Relaxed surfaces of Sr3SiO (Pnma)

Miller indices refer to the conventional cell with roughly a = 7.1 Å, b = 10.1 Å, c = 7.1 Å. A slab's termination, or an adsorbate's site, needn't be the most stable one. Unless it was free, the lattice is the bulk crystal's, which may come from another functional.

A (010) slab (8 O, 8 Si and 24 Sr atoms), relaxed in r2SCAN+rVV10:
40
Lattice="7.1025 0 0 0 7.0991 0 0 0 35.4918" pbc="T T F"
Sr 6.81 0.259 7.606
Si 3.676 0.082 8.187
Sr 1.85 5.135 9.625
O 0.04 7.075 10.032
Sr 1.956 1.634 10.212
Sr 5.194 5.396 10.373
Sr 5.284 1.856 10.495
O 3.506 3.573 10.455
Si 7.057 3.591 12.678
Sr 0.336 6.907 12.656
Si 3.581 0.062 12.785
Sr 3.151 3.696 12.787
Sr 5.487 1.903 14.914
Sr 5.202 5.448 15.011
O 0.01 7.066 15.204
O 3.563 3.543 15.287
Sr 1.942 1.595 15.43
Sr 1.642 5.173 15.578
Sr 6.726 0.02 17.736
Si 0.026 3.435 17.741
Sr 3.928 3.57 17.756
Si 3.525 6.985 17.751
Sr 1.909 1.623 19.914
Sr 1.609 5.145 20.062
O 7.091 7.092 20.204
O 3.541 3.516 20.288
Sr 5.452 1.899 20.481
Sr 5.167 5.453 20.578
Sr 0.4 0.146 22.704
Si 7.073 3.611 22.707
Si 3.597 0.042 22.814
Sr 3.215 3.357 22.836
O 0.045 0.024 25.037
Sr 5.37 5.406 24.997
Sr 5.46 1.846 25.119
Sr 1.595 5.184 25.28
O 3.512 3.525 25.46
Sr 1.701 1.585 25.867
Si 6.977 3.632 27.305
Sr 3.844 3.808 27.886

A (100) slab (12 O, 12 Si and 36 Sr atoms), relaxed in r2SCAN+rVV10 with the first 24 atoms held:
60
Lattice="7.1025 0 0 0 10.0459 0 0 0 36.3235" pbc="T T F"
Sr 5.516 0.291 14.425
Sr 5.516 4.732 14.425
Sr 1.964 5.314 14.799
Sr 1.964 9.755 14.799
Si 3.581 2.511 16.253
Sr 6.705 7.534 16.338
O 0 0 16.387
Sr 0.397 2.511 16.436
O 0 5.023 16.387
Si 3.522 7.534 16.521
Sr 5.138 0.291 17.975
Sr 5.138 4.732 17.975
Sr 1.587 5.314 18.349
Sr 1.587 9.755 18.349
Si 7.073 2.511 19.803
O 3.551 0 19.937
O 3.551 5.023 19.937
Sr 3.949 7.534 19.888
Sr 3.154 2.511 19.985
Si 0.029 7.534 20.07
Sr 5.516 0.291 21.524
Sr 5.516 4.732 21.524
Sr 1.964 5.314 21.898
Sr 1.964 9.755 21.898
Sr 2.299 5.071 7.988
Sr 2.299 9.998 7.988
Sr 6.788 7.534 9.158
Sr 0.064 2.511 9.338
O 0.217 5.071 9.294
O 0.217 9.998 9.294
Si 3.334 2.511 9.468
Si 3.428 7.534 9.544
Sr 5.124 0.157 10.763
Sr 5.124 4.866 10.763
Sr 1.536 5.243 11.347
Sr 1.536 9.826 11.347
Si 7.03 2.511 12.684
Sr 3.239 2.511 12.837
O 3.575 5.035 12.85
Sr 3.916 7.534 12.831
O 3.575 10.034 12.85
Si 7.097 7.534 12.982
Si 3.545 2.511 23.342
O 0.024 0.012 23.474
Sr 0.365 2.511 23.492
O 0.024 5.011 23.474
Sr 6.79 7.534 23.487
Si 3.478 7.534 23.639
Sr 5.088 0.22 24.976
Sr 5.088 4.803 24.976
Sr 1.573 5.18 25.56
Sr 1.573 9.889 25.56
Si 6.98 2.511 26.78
Si 6.885 7.534 26.856
O 3.768 0.048 27.03
O 3.768 4.975 27.03
Sr 3.615 7.534 26.985
Sr 3.237 2.511 27.165
Sr 5.85 0.048 28.335
Sr 5.85 4.975 28.335
